Relaxed structures: Fm-3m Ag(110) on R3c Ag3AsS3(11-20)

9 cells of Ag(110) on 2 of Ag3AsS3(11-20), with [1-10] along [0001]; the film is strained by +2.0% and +1.0% in the plane and −0.9% along its normal. The learned potential PET-MAD placed the film on the substrate, for up to three pairs of terminations. DFT then relaxed up to 6 Å on each side of the interface, with the rest of the substrate held and the rest of the film rigid, and the same atoms of each slab alone.

The interface (Ag132As20S60), relaxed in r2SCAN+rVV10:
212
Lattice="3.7979 7.9772 0 -9.9043 7.9772 0 0 0 50.4" pbc="T T F"
S 1.017 4.064 6.615
S -2.036 12.041 6.615
S -4.089 8.21 7.094
S 2.762 8.21 7.094
Ag -1.056 2.795 7.189
Ag -4.109 10.772 7.189
Ag -0.698 5.55 7.383
Ag -3.751 13.527 7.383
Ag -6.174 7.84 8.334
Ag 0.677 7.84 8.334
As -4.657 4.741 8.435
As 2.194 4.741 8.435
S -3.261 2.913 8.534
S -6.314 10.891 8.534
As 0.295 0.805 8.8
As -2.758 8.782 8.8
S -8.3 6.929 9.157
S -1.448 6.929 9.157
Ag -1.381 3.795 9.925
Ag -4.434 11.773 9.925
S 1.022 4.209 10.369
S -2.031 12.187 10.369
S -4.219 8.354 10.515
S 2.632 8.354 10.515
Ag -6.785 9.79 10.696
Ag 0.066 9.79 10.696
Ag -6.491 6.391 11.295
Ag 0.36 6.391 11.295
Ag -3.317 6.383 11.698
Ag -6.37 14.36 11.698
Ag -0.125 1.601 12.311
Ag -3.178 9.579 12.311
S -2.385 4.244 12.366
S -5.438 12.221 12.366
S -7.535 8.327 12.492
S -0.684 8.327 12.492
Ag -4.668 3.764 13.086
Ag -7.721 11.741 13.086
S -4.743 6.998 14.024
S 2.108 6.998 14.024
As -1.105 4.875 14.151
As -6.057 8.863 14.151
As 0.794 8.863 14.151
As -4.158 12.852 14.151
S 0.209 3.009 14.277
S -2.844 10.986 14.277
Ag -9.62 7.753 15.216
Ag -2.769 7.753 15.216
S -2.582 4.338 15.809
S -5.636 12.315 15.809
S -7.337 8.232 15.935
S -0.486 8.232 15.935
Ag -5.077 5.59 15.991
Ag 1.774 5.59 15.991
Ag -8.269 10.371 16.603
Ag -1.418 10.371 16.603
Ag -1.79 2.394 17.055
Ag -4.843 10.371 17.055
Ag -1.651 5.59 17.668
S -3.911 8.232 17.723
S 2.94 8.232 17.723
Ag -4.705 13.567 17.668
S 0.843 4.338 17.849
S -2.21 12.315 17.849
Ag -6.194 7.753 18.443
Ag 0.657 7.753 18.443
S -3.217 3.009 19.381
S -6.27 10.986 19.381
As 0.422 0.886 19.508
As -4.53 4.875 19.508
As 2.321 4.875 19.508
As -2.631 8.863 19.508
S -8.169 6.998 19.634
S -1.318 6.998 19.634
Ag -1.242 3.764 20.572
Ag -4.295 11.741 20.572
S -4.109 8.327 21.166
S 2.742 8.327 21.166
S 1.041 4.244 21.293
Ag -6.604 9.579 21.348
Ag 0.248 9.579 21.348
S -2.012 12.221 21.293
Ag -6.742 6.383 21.96
Ag 0.109 6.383 21.96
Ag -3.317 6.383 22.413
Ag -6.37 14.36 22.413
Ag -0.125 1.601 23.025
Ag -3.178 9.579 23.025
S -2.385 4.244 23.08
S -5.438 12.221 23.08
S -7.535 8.327 23.207
S -0.684 8.327 23.207
Ag -4.668 3.764 23.8
Ag -7.721 11.741 23.8
S -4.743 6.998 24.738
S 2.108 6.998 24.738
As -1.105 4.875 24.865
As -6.057 8.863 24.865
As 0.794 8.863 24.865
As -4.158 12.852 24.865
S 0.209 3.009 24.991
S -2.844 10.986 24.991
Ag -9.62 7.753 25.93
Ag -2.769 7.753 25.93
S -2.582 4.338 26.523
S -5.636 12.315 26.523
S -7.337 8.232 26.65
S -0.486 8.232 26.65
Ag -5.077 5.59 26.705
Ag 1.774 5.59 26.705
Ag -8.197 10.393 27.28
Ag -1.382 10.368 27.389
Ag -5.033 10.463 28.033
Ag -2.163 2.557 28.195
S 2.88 8.377 28.215
Ag -1.785 5.676 28.383
Ag -4.651 13.473 28.413
S 0.813 4.328 28.481
S -3.829 8.386 28.603
S -2.17 12.327 28.612
Ag 0.674 7.726 29.081
Ag -6.094 7.812 29.211
As 0.374 0.963 29.966
As 2.234 4.867 30.161
S -8.163 7.09 30.222
As -4.596 4.986 30.339
S -1.299 7.063 30.337
S -3.2 3.193 30.422
S -6.369 10.959 30.35
As -2.603 8.959 30.466
Ag -4.349 11.821 31.329
S 2.668 8.249 31.564
S 0.671 4.171 31.666
S -2.132 12.385 32.13
S -3.822 8.404 32.327
Ag -1.836 4.074 32.42
Ag 0.62 9.437 32.406
Ag -7.626 10.14 32.537
Ag -0.296 6.639 32.596
Ag -8.829 7.464 32.681
Ag -0.351 1.781 33.846
Ag -4.208 3.603 33.912
Ag -2.902 6.263 33.862
Ag -6.432 7.977 33.931
Ag -1.663 8.883 33.883
Ag -5.147 10.591 33.86
Ag -3.9 13.251 33.926
Ag 2.2 7.073 33.955
Ag 0.978 4.459 34.076
Ag -1.637 4.015 35.216
Ag 0.891 9.329 35.216
Ag -6.386 12.827 35.227
Ag -0.337 6.682 35.338
Ag -7.727 10.164 35.307
Ag -5.288 5.794 35.373
Ag -8.995 7.524 35.374
Ag -4.042 8.416 35.407
Ag -2.781 11.065 35.383
Ag -0.391 1.8 36.682
Ag -2.789 6.194 36.74
Ag 2.199 7.079 36.74
Ag -5.276 10.643 36.737
Ag -4.074 3.537 36.751
Ag 0.934 4.426 36.78
Ag -6.51 7.972 36.774
Ag -1.538 8.869 36.752
Ag -3.979 13.294 36.762
Ag -1.577 3.989 38.147
Ag 0.96 9.299 38.141
Ag -5.285 5.752 38.195
Ag -0.304 6.649 38.171
Ag -9.022 7.548 38.179
Ag -4.023 8.421 38.204
Ag -7.77 10.175 38.16
Ag -2.772 11.077 38.199
Ag -6.48 12.849 38.162
Ag -0.345 1.771 39.597
Ag -4.068 3.543 39.597
Ag 0.921 4.43 39.597
Ag -2.802 6.202 39.597
Ag 2.187 7.089 39.597
Ag -6.525 7.975 39.597
Ag -1.536 8.861 39.597
Ag -5.259 10.634 39.597
Ag -3.994 13.293 39.597
Ag -1.571 3.991 40.999
Ag -5.295 5.764 40.999
Ag -0.305 6.65 40.999
Ag -9.018 7.537 40.999
Ag -4.029 8.423 40.999
Ag 0.961 9.309 40.999
Ag -7.752 10.196 40.999
Ag -2.763 11.082 40.999
Ag -6.486 12.855 40.999
Ag -0.345 1.772 42.496
Ag -4.068 3.545 42.496
Ag 0.921 4.431 42.496
Ag -2.802 6.204 42.496
Ag 2.187 7.09 42.496
Ag -6.526 7.977 42.496
Ag -1.536 8.863 42.496
Ag -5.26 10.636 42.496
Ag -3.994 13.295 42.496
Ag -1.575 3.988 43.781
Ag -5.299 5.761 43.781
Ag -0.309 6.647 43.781
Ag -9.022 7.534 43.781
Ag -4.033 8.42 43.781
Ag 0.956 9.306 43.781
Ag -7.756 10.193 43.781
Ag -2.767 11.079 43.781
Ag -6.49 12.852 43.781

The strained slab of Fm-3m Ag(110) alone (Ag72), relaxed in r2SCAN+rVV10:
72
Lattice="3.7979 7.9772 0 -9.9043 7.9772 0 0 0 23.04" pbc="T T F"
Ag -0.337 1.785 6.624
Ag -4.072 3.563 6.621
Ag 0.927 4.44 6.618
Ag -2.802 6.218 6.619
Ag 2.186 7.107 6.621
Ag -6.525 7.988 6.615
Ag -1.536 8.876 6.622
Ag -5.256 10.654 6.617
Ag -3.989 13.308 6.619
Ag -1.571 3.999 7.901
Ag -5.297 5.78 7.908
Ag -0.307 6.653 7.903
Ag -9.013 7.544 7.903
Ag -4.034 8.431 7.9
Ag 0.962 9.32 7.899
Ag -7.743 10.205 7.9
Ag -2.764 11.09 7.906
Ag -6.485 12.87 7.903
Ag -0.345 1.773 9.41
Ag -4.068 3.548 9.406
Ag 0.921 4.429 9.404
Ag -2.801 6.206 9.406
Ag 2.188 7.091 9.407
Ag -6.516 7.978 9.405
Ag -1.531 8.863 9.408
Ag -5.254 10.637 9.406
Ag -3.991 13.296 9.406
Ag -1.573 3.986 10.797
Ag -5.297 5.758 10.804
Ag -0.306 6.642 10.8
Ag -9.016 7.527 10.798
Ag -4.028 8.417 10.8
Ag 0.958 9.306 10.801
Ag -7.753 10.19 10.799
Ag -2.762 11.073 10.801
Ag -6.488 12.847 10.799
Ag -0.343 1.765 12.241
Ag -4.066 3.538 12.241
Ag 0.923 4.424 12.241
Ag -2.8 6.197 12.241
Ag 2.189 7.083 12.241
Ag -6.524 7.969 12.241
Ag -1.534 8.856 12.241
Ag -5.258 10.629 12.241
Ag -3.992 13.287 12.241
Ag -1.57 3.986 13.643
Ag -5.293 5.758 13.643
Ag -0.304 6.645 13.643
Ag -9.017 7.531 13.643
Ag -4.027 8.417 13.643
Ag 0.962 9.304 13.643
Ag -7.751 10.19 13.643
Ag -2.761 11.076 13.643
Ag -6.485 12.849 13.643
Ag -0.343 1.766 15.14
Ag -4.066 3.539 15.14
Ag 0.923 4.426 15.14
Ag -2.801 6.198 15.14
Ag 2.189 7.085 15.14
Ag -6.524 7.971 15.14
Ag -1.535 8.857 15.14
Ag -5.258 10.63 15.14
Ag -3.992 13.289 15.14
Ag -1.574 3.983 16.425
Ag -5.297 5.755 16.425
Ag -0.308 6.642 16.425
Ag -9.021 7.528 16.425
Ag -4.031 8.414 16.425
Ag 0.958 9.301 16.425
Ag -7.755 10.187 16.425
Ag -2.765 11.073 16.425
Ag -6.489 12.846 16.425
